Relaxed crystal structures

LiAgTiF6 (P-31c), relaxed in r2SCAN+rVV10:
{"group": "P-31c", "cell": {"a": 5.146, "c": 10.085}, "sites": [["Li", "2c", "1/3", "2/3", 0.25], ["Ag", "2b", 0, 0, 0], ["Ti", "2d", "2/3", "1/3", 0.25], ["F", "12i", 0.0179, 0.383, 0.6451]]}

RbLiPbF6 (P-31c), relaxed in r2SCAN+rVV10:
{"group": "P-31c", "cell": {"a": 5.418, "c": 12.14}, "sites": [["Rb", "2b", 0, 0, 0], ["Li", "2c", "1/3", "2/3", 0.25], ["Pb", "2d", "2/3", "1/3", 0.25], ["F", "12i", 0.0063, 0.3806, 0.1552]]}

LiCaGaF6 (P-31c), relaxed in r2SCAN+rVV10:
{"group": "P-31c", "cell": {"a": 5.043, "c": 9.719}, "sites": [["Li", "2c", "1/3", "2/3", 0.25], ["Ca", "2b", 0, 0, 0], ["Ga", "2d", "2/3", "1/3", 0.25], ["F", "12i", 0.0155, 0.3665, 0.6403]]}

RbLiSnF6 (P-31c), relaxed in r2SCAN+rVV10:
{"group": "P-31c", "cell": {"a": 5.299, "c": 12.154}, "sites": [["Rb", "2b", 0, 0, 0], ["Li", "2c", "1/3", "2/3", 0.25], ["Sn", "2d", "2/3", "1/3", 0.25], ["F", "12i", 0.9925, 0.3731, 0.1585]]}
